Relaxed crystal structures

InGeTe (R-3m), relaxed in HSEsol:
{"group": "R-3m", "cell": {"a": 4.159, "c": 36.921}, "sites": [["In", "6c", 0, 0, 0.2477], ["Ge", "6c", 0, 0, 0.1771], ["Te", "6c", 0, 0, 0.3804]]}

GeAs2Te4 (R-3m), relaxed in r2SCAN:
{"group": "R-3m", "cell": {"a": 4.101, "c": 41.622}, "sites": [["Ge", "3a", 0, 0, 0], ["As", "6c", 0, 0, 0.2461], ["Te", "6c", 0, 0, 0.1245], ["Te", "6c", 0, 0, 0.3756]]}
